Relaxed structures: GaAs/In0.8125Ga0.1875P on GaAs(001)

Each layer is strained to the substrate's lattice, and an alloy is one quasirandom cell.

A superlattice of the two layers (As24Ga29In19P24), relaxed in r2SCAN:
96
Lattice="7.9917 0 0 0 7.9917 0 0 0 34.8219" pbc="T T T"
Ga 4.018 4.017 0.711
Ga 7.97 4.013 0.709
Ga 4.016 7.975 0.713
Ga 7.969 7.973 0.671
As 1.997 4.019 2.102
As 5.995 4 2.147
As 1.987 7.966 2.088
As 6.003 7.987 2.133
Ga 1.994 1.996 3.496
Ga 5.997 1.996 3.54
Ga 1.994 5.995 3.536
Ga 5.998 5.995 3.55
As 0.01 1.997 4.941
As 3.985 1.995 4.935
As 0.004 5.995 4.958
As 3.993 5.996 4.951
Ga 0.004 0.003 6.364
Ga 3.992 0.003 6.361
Ga 0.004 3.993 6.362
Ga 3.992 3.993 6.359
As 1.998 0.001 7.779
As 5.994 0.002 7.773
As 1.997 3.995 7.78
As 5.995 3.994 7.775
Ga 1.997 1.996 9.193
Ga 5.996 1.996 9.192
Ga 1.997 5.996 9.193
Ga 5.996 5.996 9.192
As 0.001 1.991 10.61
As 3.995 1.997 10.599
As 0.002 6.002 10.615
As 3.994 5.995 10.604
Ga 0.003 0.004 12.048
Ga 3.993 0.004 12.016
Ga 0.003 3.993 12.016
Ga 3.993 3.993 12.012
As 5.973 0.005 13.444
As 1.999 3.986 13.431
As 5.993 3.993 13.414
As 2.02 0.011 13.461
Ga 2.017 5.98 14.846
Ga 5.975 5.981 14.834
Ga 2.02 2.012 14.891
Ga 5.975 2.014 14.851
As 7.97 1.984 16.24
As 7.986 6.007 16.194
As 4.022 2.093 16.322
As 4.002 5.905 16.275
Ga 4.02 4.024 17.83
In 7.966 4.018 17.832
In 4.019 7.972 17.838
In 7.957 7.968 17.881
P 2.099 4.002 19.197
P 2.013 0.002 19.337
P 5.892 4.091 19.302
P 5.962 7.882 19.443
In 2.043 2.044 20.792
In 5.954 2.031 20.797
Ga 5.945 5.945 20.806
In 2.031 5.954 20.797
P 7.889 5.971 22.167
P 0.005 2.004 22.257
P 4.084 5.891 22.291
P 3.997 2.099 22.381
In 7.974 7.963 23.748
Ga 4.013 4.013 23.751
In 7.978 4.012 23.753
In 4.009 7.971 23.753
P 2.103 4.011 25.153
P 5.892 3.997 25.176
P 5.982 -0.001 25.299
P 2.006 7.984 25.275
In 2.044 2.042 26.767
In 5.955 2.04 26.768
In 2.042 5.956 26.763
In 5.952 5.953 26.764
P 7.985 2.016 28.249
P 0 5.972 28.222
P 4.013 2.104 28.386
P 3.998 5.893 28.36
In 7.965 7.973 29.75
Ga 4.015 4.016 29.796
In 7.972 4.011 29.784
In 4.016 7.979 29.786
P 2.095 3.999 31.168
P 1.984 0.004 31.251
P 5.899 4.091 31.26
P 6 7.887 31.345
In 2.016 2.024 32.733
In 5.978 2.014 32.725
In 2.01 5.974 32.733
Ga 5.975 5.969 32.734
P 7.988 2.017 34.248
P 4.09 5.993 34.19
P 7.893 5.968 34.156
P 4 2 34.283
